Relaxed point defects in MgLi2GeSe4 (P21)

Each is one defect in a periodic cell, named by the atoms that it adds and removes. Nearby atoms may have rearranged, and its site needn't be the most stable one. Unless it was free, the lattice is the bulk crystal's, which may come from another functional.

One Se vacancy (Ge6Li12Mg6Se23, charge +2), loosely relaxed in r2SCAN+rVV10:
47
Lattice="7.0074 -6.6333 -0.0117 -0.057 -6.6333 8.2997 -6.9504 -6.6333 -8.288" pbc="T T T"
Ge -1.262 -13.179 -6.171
Se -6.103 -7.441 -6.241
Se -1.271 -10.816 -6.136
Se -2.427 -13.986 -4.348
Li -4.68 -7.791 -4.262
Se -2.313 -7.035 -4.305
Li -2.174 -9.571 -4.117
Se -4.589 -10.477 -3.987
Li -1.174 -13.436 -2.193
Se -0.869 -10.788 -2.225
Li -1.005 -6.578 -2.198
Se 1.205 -14.163 -2.07
Ge -5.817 -9.893 -2.086
Se 1.361 -7.605 -2.054
Se -0.964 -4.059 -2.064
Ge 0.981 -9.749 -1.424
Mg -2.243 -16.622 -0.061
Se -4.709 -10.758 -0.13
Mg -2.281 -10.008 -0.127
Mg -4.836 -13.358 0.026
Se 2.446 -10.749 0.007
Mg 4.93 -9.786 -0.006
Se -2.265 -7.414 -0.048
Se 4.682 -7.23 0.04
Se 2.231 -3.919 0.032
Se -2.318 -14.017 0.073
Mg 2.241 -13.411 0.094
Mg 2.229 -6.485 0.127
Li 0.968 -16.657 1.849
Se -0.999 -10.89 1.858
Ge -1.202 -13.235 2.036
Se 5.536 -10.993 2.142
Se 0.954 -7.394 2.117
Ge -1.307 -6.718 2.055
Se 0.969 -14.175 2.152
Li 0.872 -3.404 2.229
Li 1.3 -9.933 2.394
Se -2.423 -7.649 3.867
Li 2.32 -13.273 4.036
Li -1.95 -10.104 3.987
Li 2.217 -6.383 4.081
Li 4.675 -9.838 4.216
Se 2.386 -10.84 4.497
Li 5.825 -13.366 5.96
Se 5.971 -10.777 6.148
Se 1.214 -7.542 6.11
Ge 1.199 -9.889 6.234

One Se vacancy (Ge6Li12Mg6Se23, charge -2), relaxed in r2SCAN+rVV10:
47
Lattice="7.0074 -6.6333 -0.0117 -0.057 -6.6333 8.2997 -6.9504 -6.6333 -8.288" pbc="T T T"
Ge -1.599 -13.218 -6.281
Se -6.208 -7.316 -6.181
Se -1.281 -10.776 -6.034
Se -2.411 -7.339 -4.266
Se -2.317 -14.063 -4.158
Li -4.863 -6.416 -4.179
Li -2.425 -9.888 -4.034
Se -4.801 -10.788 -3.942
Se 2.317 -10.56 -3.809
Li -1.06 -13.247 -2.169
Li -0.869 -7.086 -2.247
Se -0.78 -4.48 -2.173
Se -1.088 -10.76 -2.104
Se 1.302 -14.213 -2.029
Ge -5.813 -9.936 -2.042
Ge 1.076 -9.51 -1.994
Se 4.046 -7.829 -1.528
Mg 4.586 -10.077 -0.452
Se -2.26 -7.414 -0.094
Se 2.157 -10.753 0.002
Se -4.785 -10.696 0.006
Mg -2.251 -10.056 -0.026
Se 2.412 -4.034 0.046
Mg -2.143 -16.454 0.105
Mg -4.865 -13.32 0.128
Se -2.285 -13.876 0.154
Mg 2.221 -13.289 0.168
Mg 3.084 -6.558 0.35
Ge -1.06 -6.51 1.791
Se -1.258 -4.139 1.801
Se 1.166 -7.386 1.877
Ge -1.24 -13.181 2.225
Se -1.302 -10.814 2.222
Li 1.05 -3.194 2.195
Se 0.982 -14.029 2.318
Li 1.161 -10.032 2.278
Li 1.026 -16.642 2.363
Se -2.074 -7.315 3.687
Li 4.752 -9.943 4.072
Li 2.248 -6.722 4.137
Se 2.43 -10.953 4.429
Li -2.342 -9.801 4.402
Li 2.578 -13.58 4.552
Li -1.05 -6.631 5.883
Se 1.222 -7.717 6.233
Se 5.92 -10.718 6.268
Ge 1.286 -10.093 6.253

One Se vacancy (Ge6Li12Mg6Se23, charge +1, atomic moments summing to 0.6 μB), loosely relaxed in r2SCAN+rVV10:
47
Lattice="7.0074 -6.6333 -0.0117 -0.057 -6.6333 8.2997 -6.9504 -6.6333 -8.288" pbc="T T T"
Ge -1.258 -13.193 -6.161
Se -6.052 -7.359 -6.211
Se -1.336 -10.827 -6.136
Se -2.382 -14.031 -4.328
Se -2.281 -7.066 -4.274
Li -4.655 -7.8 -4.221
Se -4.597 -10.493 -3.982
Li -2.154 -9.607 -4.04
Li -1.171 -13.318 -2.175
Se -0.858 -10.78 -2.239
Li -0.887 -6.56 -2.189
Se 1.179 -14.195 -2.061
Ge -5.847 -9.915 -2.091
Se 1.425 -7.617 -2.075
Se -0.974 -4.023 -2.061
Ge 0.664 -9.527 -0.914
Mg -2.298 -10.064 -0.232
Mg -2.232 -16.619 -0.082
Se -4.761 -10.751 -0.11
Se -2.261 -7.424 -0.062
Mg -4.828 -13.351 0.005
Se 2.444 -10.807 0.023
Mg 4.819 -9.848 0.012
Mg 2.224 -6.471 0.032
Se 2.249 -3.9 -0.016
Se -2.32 -14.026 0.076
Mg 2.244 -13.37 0.082
Se 4.694 -7.264 0.066
Li 0.926 -16.675 1.914
Se -1.076 -10.899 1.853
Ge -1.247 -6.716 2.014
Se 0.964 -14.182 2.135
Ge -1.207 -13.244 2.05
Se 1.005 -7.44 2.058
Se -1.306 -4.352 2.123
Li 0.969 -3.324 2.181
Li 1.31 -10.025 2.262
Se -2.39 -7.594 3.839
Li -1.959 -10.049 3.997
Li 2.256 -6.417 4.036
Li 2.3 -13.295 4.058
Li 4.667 -9.903 4.144
Se 2.346 -10.826 4.433
Li 5.817 -13.399 5.989
Se 5.941 -10.808 6.128
Se 1.224 -7.523 6.083
Ge 1.193 -9.877 6.194

One Li vacancy (Ge6Li11Mg6Se24, charge -1), relaxed in r2SCAN+rVV10:
47
Lattice="7.0074 -6.6333 -0.0117 -0.057 -6.6333 8.2997 -6.9504 -6.6333 -8.288" pbc="T T T"
Ge -1.14 -13.249 -6.213
Se -1.267 -10.878 -6.197
Se -5.919 -7.297 -6.039
Se -2.486 -7.354 -4.488
Se -2.29 -14.059 -4.362
Li -2.33 -9.847 -4.137
Se -4.658 -10.818 -3.916
Se 2.322 -10.946 -3.828
Se 1.482 -14.221 -2.252
Li -0.905 -13.294 -2.322
Li -1.169 -6.733 -2.344
Se -1.019 -10.705 -2.117
Ge -5.741 -9.912 -2.07
Ge 1.222 -9.94 -2.096
Se 1.248 -7.564 -2.121
Se -1.002 -4.13 -2.123
Mg -2.232 -16.564 -0.056
Mg 4.74 -9.983 -0.065
Se -2.226 -13.969 -0.043
Mg 2.18 -13.288 -0.009
Se -4.738 -10.693 -0.009
Se 2.242 -10.668 -0.008
Mg -2.258 -9.963 -0.036
Se 4.734 -7.375 0.026
Mg 2.239 -6.646 0.029
Se 2.269 -4.037 -0.027
Mg -4.745 -13.302 0.132
Se -2.303 -7.35 0.054
Se 0.982 -14.106 2.087
Ge -1.244 -13.281 2.066
Se -1.247 -10.901 2.083
Se 0.98 -7.428 2.103
Ge -1.242 -6.623 2.082
Se -1.271 -4.257 2.101
Li 1.076 -9.988 2.242
Li 1.091 -16.722 2.321
Li 1.094 -3.241 2.289
Se 4.65 -14.081 3.933
Li 2.264 -13.252 4.102
Li -2.421 -9.998 4.13
Li 2.274 -6.66 4.148
Li 4.692 -9.92 4.169
Se 2.303 -10.739 4.374
Li 5.882 -13.294 6.057
Se 5.981 -10.726 6.182
Ge 1.156 -9.946 6.228
Se 1.226 -7.586 6.246

One Mg vacancy (Ge6Li12Mg5Se24, charge -2), relaxed in r2SCAN+rVV10:
47
Lattice="7.0074 -6.6333 -0.0117 -0.057 -6.6333 8.2997 -6.9504 -6.6333 -8.288" pbc="T T T"
Se -5.934 -7.278 -6.376
Ge -1.108 -13.259 -6.182
Se -1.288 -10.879 -6.183
Se -2.333 -14.052 -4.361
Se -2.266 -7.406 -4.309
Li -4.717 -6.678 -4.291
Li -2.325 -9.922 -4.126
Se 2.34 -10.754 -3.986
Se -4.722 -10.691 -4
Se 1.256 -14.169 -2.151
Li -1.052 -6.658 -2.218
Li -1.176 -13.397 -2.116
Se -0.998 -10.776 -2.109
Ge 1.22 -9.978 -2.118
Ge -5.765 -9.917 -2.064
Se 1.291 -7.612 -2.091
Se -0.963 -4.1 -2.127
Se -4.745 -10.786 -0.146
Se 2.3 -10.726 -0.082
Mg 4.795 -9.951 -0.08
Se 2.27 -4.105 -0.08
Mg -2.278 -16.509 -0.026
Mg 2.233 -13.348 0.024
Mg -2.32 -10.05 -0.039
Se 4.732 -7.378 0.046
Se -2.424 -13.952 0.139
Se -2.259 -7.41 0.08
Mg 2.268 -6.663 0.061
Ge -1.244 -13.306 2.049
Li 1.069 -16.738 2.062
Se 1.007 -14.113 2.108
Se -1.243 -10.915 2.092
Se 1.011 -7.434 2.144
Ge -1.209 -6.627 2.113
Se -1.268 -4.263 2.093
Li 1.096 -10.012 2.208
Li 1.087 -3.164 2.158
Se 4.724 -14.042 4.001
Li 2.3 -13.287 4.124
Li -2.323 -9.948 4.152
Li 4.668 -9.921 4.168
Li 2.23 -6.595 4.244
Se 2.298 -10.784 4.324
Se 5.944 -10.701 6.201
Ge 1.211 -9.863 6.177
Li -0.927 -6.667 6.166
Se 1.409 -7.591 6.38

One Mg vacancy (Ge6Li12Mg5Se24, charge -1, atomic moments summing to 0.6 μB), loosely relaxed in r2SCAN+rVV10:
47
Lattice="7.0074 -6.6333 -0.0117 -0.057 -6.6333 8.2997 -6.9504 -6.6333 -8.288" pbc="T T T"
Se -5.956 -7.394 -6.706
Ge -1.159 -13.262 -6.351
Se -1.217 -10.902 -6.222
Se -2.178 -14.08 -4.422
Se -2.252 -7.449 -4.352
Li -4.64 -6.662 -4.41
Li -2.315 -9.963 -4.16
Se 2.34 -10.762 -4.02
Se -4.721 -10.71 -4.016
Se 1.337 -14.156 -2.227
Ge 1.205 -9.986 -2.154
Li -1.086 -6.715 -2.212
Li -1.076 -13.374 -2.121
Se -1.012 -10.776 -2.13
Ge -5.737 -9.895 -2.078
Se 1.272 -7.619 -2.109
Se -0.991 -4.146 -2.085
Se -4.734 -10.76 -0.152
Se 2.246 -10.723 -0.093
Mg 4.728 -9.988 -0.068
Mg -2.247 -16.491 -0.027
Mg 2.247 -13.342 -0.006
Mg -2.298 -10.052 -0.039
Se 4.648 -7.393 -0.039
Se 2.302 -4.166 0.002
Se -2.356 -13.94 0.108
Se -2.245 -7.419 0.107
Mg 2.17 -6.736 0.092
Li 1.115 -16.637 2.049
Ge -1.212 -13.293 2.044
Se 1.052 -14.037 2.121
Se -1.269 -10.909 2.116
Se -1.317 -4.271 2.104
Li 1.049 -3.303 2.14
Li 1.058 -10.007 2.224
Se 0.997 -7.428 2.244
Ge -1.234 -6.636 2.151
Se 4.681 -14.02 4.04
Li 2.292 -13.156 4.16
Li -2.332 -9.924 4.176
Li 4.699 -9.936 4.183
Li 2.34 -6.586 4.33
Se 2.275 -10.595 4.429
Li 5.992 -13.233 6.138
Se 5.967 -10.668 6.199
Ge 1.152 -9.918 6.353
Se 1.298 -7.588 6.732

One interstitial Se atom (Ge6Li12Mg6Se25, charge -2), relaxed in r2SCAN+rVV10:
49
Lattice="7.0074 -6.6333 -0.0117 -0.057 -6.6333 8.2997 -6.9504 -6.6333 -8.288" pbc="T T T"
Ge -1.228 -13.242 -6.253
Se -1.177 -10.886 -6.248
Se -6.136 -7.602 -6.226
Se -2.45 -13.949 -4.402
Li -4.542 -6.462 -4.404
Se -4.66 -10.553 -4.329
Se -2.126 -7.421 -4.297
Li -2.199 -9.939 -4.098
Se 2.145 -10.593 -3.643
Ge -5.826 -9.755 -2.473
Se 1.243 -14.003 -2.353
Li -1.133 -13.161 -2.246
Li -1.146 -6.605 -2.103
Se -0.955 -4.022 -2.149
Se 1.166 -7.475 -1.894
Se -1.195 -10.624 -1.839
Ge 1.055 -9.862 -1.777
Se -4.925 -10.548 -0.494
Mg -2.085 -16.543 -0.145
Mg 2.184 -13.343 -0.058
Mg 4.751 -9.915 -0.132
Se 4.67 -7.306 -0.025
Se 2.36 -3.95 -0.019
Se -2.164 -13.976 0.09
Se 2.345 -10.717 0.101
Se -2.338 -7.504 0.122
Mg 2.212 -6.523 0.152
Mg -4.678 -13.086 0.27
Mg -2.434 -10.164 0.391
Li 0.91 -3.445 2.004
Se 1.108 -14.186 2.078
Ge -1.054 -13.203 2.139
Se -3.848 -11.472 2.082
Se -0.628 -10.879 2.136
Ge -1.337 -6.679 2.121
Se -1.399 -4.308 2.06
Li 1.153 -16.714 2.237
Se 0.945 -7.359 2.193
Li 1.562 -9.882 2.376
Li -2.402 -10.182 3.89
Se 4.672 -14.193 3.999
Li 4.593 -9.793 4.05
Li 2.243 -13.464 4.233
Li 2.17 -6.393 4.175
Se 2.406 -10.874 4.506
Se 5.9 -10.638 5.929
Li 5.962 -13.228 6.022
Ge 1.232 -9.882 6.236
Se 1.341 -7.514 6.307

One interstitial Se atom (Ge6Li12Mg6Se25, charge -1, atomic moments summing to 0.7 μB), relaxed in r2SCAN+rVV10:
49
Lattice="7.0074 -6.6333 -0.0117 -0.057 -6.6333 8.2997 -6.9504 -6.6333 -8.288" pbc="T T T"
Ge -1.201 -13.222 -6.25
Se -1.17 -10.868 -6.246
Se -6.045 -7.47 -6.205
Se -2.404 -13.952 -4.399
Li -4.49 -6.464 -4.359
Se -4.721 -10.593 -4.272
Se -2.123 -7.491 -4.319
Li -2.274 -9.99 -4.137
Se 2.224 -10.631 -3.626
Ge -5.886 -9.797 -2.429
Se 1.27 -14.054 -2.332
Li -1.094 -13.197 -2.274
Li -1.12 -6.603 -2.144
Se -0.989 -4.028 -2.11
Se -1.192 -10.656 -1.933
Se 1.182 -7.505 -1.934
Ge 1.036 -9.875 -1.819
Se -4.921 -10.576 -0.456
Mg -2.151 -16.603 -0.139
Mg 2.191 -13.336 -0.061
Mg 4.673 -9.924 -0.106
Se 4.69 -7.311 -0.009
Se 2.312 -3.968 -0.005
Se -2.128 -14.03 0.057
Se 2.222 -10.703 0.124
Se -2.315 -7.429 0.095
Mg 2.217 -6.543 0.13
Mg -4.593 -13.095 0.234
Mg -2.437 -10.051 0.211
Li 0.902 -3.346 2.034
Se 1.181 -14.219 2.097
Ge -1.015 -13.385 2.113
Se -3.615 -11.369 2.112
Se -0.763 -11.017 2.08
Se 5.59 -10.888 2.065
Ge -1.328 -6.62 2.12
Se 0.938 -7.32 2.184
Li 1.178 -16.726 2.251
Li 1.428 -9.788 2.398
Se 4.677 -14.146 3.988
Li -2.338 -10.072 4.03
Li 4.542 -9.799 4.069
Li 2.267 -13.403 4.24
Li 2.194 -6.435 4.181
Se 2.308 -10.84 4.472
Se 5.858 -10.672 5.948
Li 5.968 -13.253 6.036
Ge 1.194 -9.875 6.261
Se 1.344 -7.516 6.314

One interstitial Mg atom (Ge6Li12Mg7Se24, charge +2), relaxed in r2SCAN+rVV10:
49
Lattice="7.0074 -6.6333 -0.0117 -0.057 -6.6333 8.2997 -6.9504 -6.6333 -8.288" pbc="T T T"
Se -5.888 -7.411 -6.255
Se -1.23 -10.93 -6.218
Ge -1.094 -13.274 -6.148
Se -2.376 -7.516 -4.431
Li -4.65 -6.512 -4.269
Se -1.976 -14.149 -4.2
Li -2.307 -10.01 -4.185
Se -4.781 -10.93 -3.977
Se 2.395 -10.675 -3.937
Li -1.098 -6.684 -2.384
Se 1.457 -14.269 -2.193
Se -0.976 -10.745 -2.168
Li -0.856 -13.26 -2.145
Ge 1.227 -9.905 -2.104
Se 1.264 -7.542 -2.072
Se -1.053 -4.1 -2.108
Ge -5.729 -9.952 -2.04
Mg -2.259 -16.621 -0.052
Mg -2.215 -10.037 -0.093
Se -2.357 -7.41 -0.07
Se 2.25 -3.989 -0.121
Se -2.189 -14.031 -0.037
Mg -4.673 -13.286 -0.009
Mg 2.142 -13.287 0.048
Se -4.724 -10.7 -0.035
Se 2.196 -10.695 -0.034
Mg 4.679 -10.011 -0.041
Mg 2.167 -6.574 0.065
Se 4.584 -7.457 0.277
Ge -1.341 -6.695 1.892
Se 0.973 -14.071 2.138
Ge -1.256 -13.298 2.075
Se -1.385 -10.934 2.11
Se -1.249 -4.322 2.1
Li 1.107 -3.276 2.103
Li 0.961 -10.028 2.18
Se 0.924 -7.399 2.152
Li 1.053 -16.629 2.264
Se 4.746 -13.94 3.956
Li 4.6 -9.962 4.142
Li 2.259 -13.223 4.153
Li -2.327 -9.856 4.18
Li 2.667 -6.884 4.223
Se 2.228 -10.694 4.286
Mg 0.003 -5.778 4.251
Ge 1.094 -9.943 6.144
Se 5.995 -10.838 6.157
Se 1.138 -7.529 6.152
Li 5.734 -13.49 6.543

One interstitial Mg atom (Ge6Li12Mg7Se24, charge +1, atomic moments summing to 0.6 μB), relaxed in r2SCAN+rVV10:
49
Lattice="7.0074 -6.6333 -0.0117 -0.057 -6.6333 8.2997 -6.9504 -6.6333 -8.288" pbc="T T T"
Se -1.214 -10.918 -6.208
Se -5.879 -7.385 -6.219
Ge -1.099 -13.271 -6.145
Se -2.34 -7.497 -4.427
Se -2.031 -14.134 -4.216
Li -2.306 -10.005 -4.169
Li -4.622 -6.502 -4.221
Se -4.784 -10.914 -3.978
Se 2.417 -10.651 -3.941
Li -1.089 -6.68 -2.384
Se 1.309 -14.253 -2.229
Se -0.949 -10.792 -2.181
Li -0.97 -13.285 -2.135
Ge -5.758 -9.94 -2.056
Ge 1.242 -9.913 -2.09
Se -1.028 -4.118 -2.08
Se 1.245 -7.555 -2.038
Se -2.425 -7.474 -0.327
Se -4.741 -10.7 -0.051
Mg -2.231 -10.02 -0.143
Se 2.26 -4.005 -0.095
Mg -2.255 -16.632 -0.049
Se -2.216 -14.036 -0.009
Mg -4.699 -13.287 0
Mg 2.167 -13.311 -0.031
Se 2.224 -10.705 -0.035
Mg 4.721 -10.016 0.001
Mg 2.175 -6.604 0.114
Se 4.628 -7.44 0.246
Ge -1.428 -6.789 1.87
Se 1 -14.032 2.113
Ge -1.237 -13.264 2.07
Se -1.382 -10.898 2.09
Se -1.242 -4.3 2.131
Li 1.079 -3.262 2.107
Li 0.998 -9.987 2.199
Se 0.997 -7.395 2.211
Li 1.072 -16.598 2.254
Li 4.595 -9.957 4.115
Se 4.77 -13.93 4.169
Li 2.309 -13.279 4.206
Li -2.292 -9.815 4.228
Li 2.613 -6.89 4.162
Mg -0.036 -5.756 4.159
Se 2.233 -10.74 4.309
Se 5.983 -10.841 6.152
Ge 1.116 -9.953 6.16
Se 1.181 -7.543 6.15
Li 5.775 -13.474 6.512

One interstitial Ge atom (Ge7Li12Mg6Se24, charge +4), loosely relaxed in r2SCAN+rVV10:
49
Lattice="7.0074 -6.6333 -0.0117 -0.057 -6.6333 8.2997 -6.9504 -6.6333 -8.288" pbc="T T T"
Se -1.103 -10.777 -6.313
Se -5.748 -7.406 -6.25
Ge -0.99 -13.404 -6.153
Li 1.446 -11.571 -6.177
Ge 0.182 -9.12 -5.132
Li -4.241 -8.326 -4.282
Se -1.626 -7.765 -4.285
Se -2.138 -13.768 -4.201
Li -2.377 -11.153 -4.083
Se -4.806 -10.759 -4.02
Se 1.888 -10.34 -3.998
Se 1.427 -14.208 -2.325
Li -0.783 -13.04 -2.128
Ge -5.858 -9.924 -2.098
Se -1.052 -4.054 -2.059
Se -1.144 -10.447 -1.975
Se 1.501 -7.393 -1.972
Li -0.841 -6.532 -1.931
Ge 1.048 -9.67 -1.788
Mg -2.288 -16.422 -0.179
Mg -4.688 -13.273 -0.188
Mg 2.398 -13.289 -0.223
Se -4.778 -10.664 -0.08
Se -2.15 -13.844 0.027
Se 2.214 -10.691 -0.03
Mg 4.738 -9.873 -0.01
Se 2.25 -3.842 -0.04
Mg -2.376 -9.806 0.145
Se -2.192 -7.257 0.092
Se 4.778 -7.222 0.165
Mg 2.27 -6.399 0.234
Se 1.091 -13.867 2.032
Ge -1.197 -13.06 2.03
Se 0.922 -7.348 2.116
Li 0.914 -3.432 2.122
Se 5.557 -10.764 2.186
Ge -1.269 -6.481 2.176
Se -1.437 -10.795 2.307
Li 0.989 -9.877 2.313
Se 4.591 -13.992 3.954
Li 2.261 -6.682 4.055
Li 2.357 -13.043 4.192
Li 4.602 -9.704 4.245
Li -2.439 -9.762 4.343
Se 2.282 -10.612 4.359
Li 5.805 -13.226 6.051
Se 5.899 -10.682 6.137
Se 1.126 -7.491 6.086
Ge 1.104 -9.835 6.18

One interstitial Ge atom (Ge7Li12Mg6Se24, charge +2), loosely relaxed in r2SCAN+rVV10:
49
Lattice="7.0074 -6.6333 -0.0117 -0.057 -6.6333 8.2997 -6.9504 -6.6333 -8.288" pbc="T T T"
Ge -1.258 -13.25 -6.165
Se -1.397 -10.895 -6.16
Se -6.035 -7.379 -6.175
Se -2.364 -14.09 -4.326
Se -2.35 -7.342 -4.303
Li -4.736 -6.584 -4.224
Li -2.309 -9.828 -4.113
Se -4.623 -10.729 -3.967
Se 2.454 -10.635 -3.997
Li -1.069 -13.354 -2.275
Se -0.881 -10.77 -2.262
Se 1.283 -14.206 -2.151
Ge -5.785 -9.936 -2.152
Li -1.086 -6.741 -2.184
Ge 1.266 -9.837 -2.072
Se 1.286 -7.51 -2.077
Se -0.917 -4.236 -1.854
Mg -2.202 -10.082 -0.233
Mg -2.213 -16.552 -0.061
Se -4.727 -10.706 -0.115
Se 2.276 -10.673 -0.076
Se -2.275 -13.943 0.05
Mg -4.819 -13.316 0.046
Mg 2.179 -13.254 -0.019
Se 2.312 -3.968 0.007
Mg 4.762 -9.933 0.066
Se -2.333 -7.443 0.115
Se 4.667 -7.367 0.085
Mg 2.226 -6.549 0.093
Li 0.861 -16.834 2.064
Se 1 -14.057 2.109
Ge -1.314 -13.252 2.117
Se -1.333 -10.848 2.073
Se 0.989 -7.425 2.139
Ge -1.183 -6.602 2.064
Li 1.085 -9.959 2.23
Se -1.322 -4.286 2.224
Li 1.053 -3.315 2.25
Ge -3.701 -9 2.474
Se 4.66 -14.157 3.96
Li 2.22 -13.142 4.181
Li 4.611 -9.927 4.24
Li 2.258 -6.58 4.161
Se 2.246 -10.709 4.372
Li -2.032 -10.182 4.421
Se 5.963 -10.753 6.18
Se 1.174 -7.586 6.182
Li 5.89 -13.278 6.311
Ge 1.187 -9.937 6.28

One interstitial Ge atom (Ge7Li12Mg6Se24, charge +3, atomic moments summing to 0.7 μB), relaxed in r2SCAN+rVV10:
49
Lattice="7.0074 -6.6333 -0.0117 -0.057 -6.6333 8.2997 -6.9504 -6.6333 -8.288" pbc="T T T"
Li 1.289 -11.214 -6.25
Ge -1.136 -13.227 -6.186
Se -1.245 -10.764 -6.167
Se -5.86 -7.195 -6.213
Ge -0.025 -9.138 -4.456
Se -2.278 -13.838 -4.26
Li -4.439 -8.058 -4.253
Se -1.95 -7.473 -4.337
Se -4.819 -10.572 -4.052
Li -2.487 -11.286 -4.014
Se 2.206 -10.781 -3.841
Se 1.367 -14.147 -2.166
Li -0.901 -13.163 -2.199
Se -0.957 -10.505 -2.097
Ge -5.851 -9.869 -2.066
Se 1.477 -7.569 -2.118
Li -0.877 -6.519 -2.079
Se -1.015 -4.016 -2.082
Ge 1.342 -9.908 -1.825
Mg -2.268 -16.42 -0.083
Mg -4.72 -13.263 -0.129
Se -4.667 -10.659 -0.146
Se -2.19 -13.846 0.002
Mg 2.372 -13.326 -0.01
Mg 4.807 -9.886 0.014
Mg -2.255 -9.794 0.016
Se -2.165 -7.243 0.017
Se 2.247 -3.843 -0.047
Se 2.306 -10.709 0.139
Se 4.746 -7.246 0.098
Mg 2.255 -6.422 0.065
Ge -1.128 -13.096 1.986
Se 0.988 -7.336 2.038
Se 1.037 -14.065 2.103
Se -1.285 -10.791 2.149
Ge -1.219 -6.524 2.113
Li 0.926 -3.234 2.073
Se 5.636 -10.804 2.2
Li 1.07 -9.853 2.355
Se 4.642 -14.071 3.88
Li 2.163 -6.511 4.025
Li 2.384 -13.114 4.075
Li -2.418 -9.903 4.211
Li 4.643 -9.767 4.268
Se 2.323 -10.673 4.386
Li 5.811 -13.262 6.016
Se 1.169 -7.474 6.083
Se 5.924 -10.694 6.223
Ge 1.142 -9.822 6.168

One interstitial Ge atom (Ge7Li12Mg6Se24, charge +1, atomic moments summing to 0.6 μB), loosely relaxed in r2SCAN+rVV10:
49
Lattice="7.0074 -6.6333 -0.0117 -0.057 -6.6333 8.2997 -6.9504 -6.6333 -8.288" pbc="T T T"
Ge -1.265 -13.247 -6.176
Se -1.415 -10.892 -6.176
Se -6.036 -7.358 -6.179
Se -2.36 -14.087 -4.326
Se -2.385 -7.327 -4.278
Li -4.735 -6.573 -4.193
Li -2.319 -9.799 -4.107
Se -4.643 -10.716 -3.968
Se 2.453 -10.613 -4.018
Li -1.12 -13.34 -2.234
Se -0.923 -10.767 -2.237
Li -1.092 -6.749 -2.213
Se 1.236 -14.193 -2.121
Ge -5.794 -9.924 -2.137
Ge 1.25 -9.866 -2.08
Se 1.278 -7.524 -2.074
Se -0.933 -4.234 -1.896
Mg -2.177 -10.071 -0.152
Mg -2.233 -16.503 -0.074
Se -4.724 -10.691 -0.11
Se 2.271 -10.714 -0.073
Se -2.347 -13.939 -0.004
Mg -4.828 -13.306 0.017
Mg 2.186 -13.305 0.032
Mg 4.746 -9.972 0.049
Se 2.3 -3.974 -0.002
Se -2.299 -7.417 0.093
Se 4.659 -7.396 0.082
Mg 2.223 -6.554 0.075
Li 0.859 -16.842 2.085
Ge -1.264 -13.244 2.118
Se -1.206 -10.804 2.076
Se 1.019 -7.401 2.144
Ge -1.176 -6.613 2.075
Se 1.103 -14.193 2.156
Li 1.144 -9.939 2.232
Se -1.303 -4.281 2.211
Li 1.056 -3.297 2.24
Ge -3.711 -8.987 2.448
Se 4.682 -14.138 3.977
Li 2.242 -13.174 4.178
Li 4.633 -9.929 4.238
Li 2.263 -6.57 4.18
Se 2.27 -10.722 4.389
Li -2.033 -10.17 4.353
Se 5.957 -10.768 6.192
Se 1.124 -7.584 6.168
Li 5.84 -13.292 6.284
Ge 1.172 -9.936 6.27

Se in place of one Li atom (Ge6Li11Mg6Se25, charge +1), loosely relaxed in r2SCAN+rVV10:
48
Lattice="7.0074 -6.6333 -0.0117 -0.057 -6.6333 8.2997 -6.9504 -6.6333 -8.288" pbc="T T T"
Se -6.141 -7.62 -6.29
Ge -1.306 -13.28 -6.164
Se -1.269 -10.914 -6.128
Se -4.399 -6.017 -4.836
Se -2.291 -7.232 -4.361
Se -2.334 -14.1 -4.283
Se 2.439 -10.332 -4.055
Li -2.436 -9.883 -4.11
Se -4.653 -10.924 -3.829
Li -0.92 -13.416 -2.262
Se 1.449 -14.341 -2.209
Se -0.98 -10.802 -2.203
Se 1.221 -7.575 -2.128
Se -0.984 -4.11 -2.074
Ge -5.781 -10.021 -2.009
Ge 1.183 -9.926 -2.026
Li -1.107 -6.617 -2.048
Se 2.296 -10.761 -0.104
Mg -2.265 -9.999 -0.122
Mg -2.258 -16.635 -0.009
Se -2.263 -14.007 0.039
Mg 2.203 -13.379 -0.017
Mg 4.773 -9.952 -0.036
Mg 2.174 -6.615 0.039
Se 2.249 -4.029 0.03
Mg -4.774 -13.3 0.101
Se -4.743 -10.731 0.057
Se -2.306 -7.41 0.079
Se 4.648 -7.363 0.06
Ge -1.167 -13.153 1.97
Se -1.163 -10.821 2.003
Li 0.965 -16.577 2.077
Se 0.984 -14.048 2.132
Se 0.957 -7.451 2.095
Ge -1.262 -6.65 2.111
Se -1.349 -4.295 2.129
Li 1.209 -10.003 2.23
Li 1.039 -3.566 2.386
Se 4.651 -14.067 3.973
Li 2.301 -13.219 4.141
Li -2.062 -9.883 4.128
Li 2.226 -6.757 4.147
Li 4.688 -9.968 4.219
Se 2.31 -10.75 4.429
Li 5.868 -13.32 6.096
Se 5.944 -10.781 6.234
Se 1.207 -7.586 6.239
Ge 1.178 -9.93 6.272
